Relaxed crystal structures

AgCdAlTe3 (Cc), relaxed in r2SCAN:
{"group": "Cc", "cell": {"a": 7.845, "b": 13.434, "c": 7.848, "beta": 110.85}, "sites": [["Ag", "4a", 0, 0.0873, 0], ["Cd", "4a", 0.0158, 0.4141, -0.0003], ["Al", "4a", -0.002, 0.7505, 0.0085], ["Te", "4a", 0.381, 0.0888, 0.115], ["Te", "4a", 0.3949, 0.4116, 0.1239], ["Te", "4a", 0.3679, 0.7499, 0.1388]]}

AgCdAlTe3 (C222), relaxed in r2SCAN:
{"group": "C222", "cell": {"a": 18.732, "b": 6.327, "c": 6.508}, "sites": [["Cd", "2a", 0, 0, 0], ["Cd", "2c", 0.5, 0, 0.5], ["Ag", "4e", 0.3278, 0, 0], ["Al", "4f", 0.1687, 0, 0.5], ["Te", "8l", 0.0906, 0.2406, 0.2552], ["Te", "4k", 0.25, 0.25, 0.7282]]}
